Relaxed structures: Fm-3m CaS(100) on I4/mmm Sr2ZnN2(001)

1 cell of CaS(100) on 1 of Sr2ZnN2(001), with [01-1] along [010]; the film is strained by −4.4% and −4.4% in the plane and +1.5% along its normal. The learned potential PET-MAD placed the film on the substrate, for up to three pairs of terminations. DFT then relaxed up to 6 Å on each side of the interface, with the rest of the substrate held and the rest of the film rigid, and the same atoms of each slab alone.

The interface (7 Ca, 8 N, 7 S, 8 Sr and 4 Zn atoms), relaxed in r2SCAN+rVV10:
34
Lattice="3.8412 0 0 0 3.8412 0 0 0 57.6" pbc="T T F"
Sr 0.005 0.002 7.225
N 1.924 1.92 7.515
Zn 1.922 1.922 9.335
N 1.92 1.92 11.159
Sr 3.837 0 11.341
Sr 1.921 1.921 13.685
N 0 0 13.881
Zn 0 0 15.708
N 0 0 17.534
Sr 1.921 1.921 17.73
Sr 0 0 20.077
N 1.921 1.921 20.273
Zn 1.921 1.921 22.1
N 1.921 1.921 23.926
Sr 0 0 24.122
Sr 1.919 1.921 26.451
N 3.839 0 26.659
Zn 3.834 0.002 28.48
N 3.829 0.004 30.302
Sr 1.91 1.924 30.361
Ca 3.828 0.004 32.962
S 1.908 1.925 33.174
S 3.827 0.005 35.949
Ca 1.906 1.926 35.993
Ca 3.826 0.006 38.849
S 1.906 1.926 38.849
S 3.826 0.006 41.733
Ca 1.906 1.926 41.733
Ca 3.826 0.006 44.617
S 1.906 1.926 44.617
S 3.829 0.007 47.477
Ca 1.909 1.927 47.51
Ca 3.829 0.005 50.317
S 1.909 1.926 50.406

The strained slab of Fm-3m CaS(100) alone (7 Ca and 7 S atoms), relaxed in r2SCAN+rVV10:
14
Lattice="3.8412 0 0 0 3.8412 0 0 0 30.72" pbc="T T F"
S 1.901 1.928 6.681
Ca 3.822 0.008 6.781
S 3.821 0.009 9.604
Ca 1.901 1.929 9.582
Ca 3.821 0.009 12.473
S 1.9 1.93 12.473
S 3.821 0.009 15.357
Ca 1.9 1.93 15.357
Ca 3.821 0.009 18.241
S 1.9 1.93 18.241
S 3.824 0.01 21.101
Ca 1.903 1.931 21.134
Ca 3.824 0.008 23.941
S 1.904 1.929 24.03
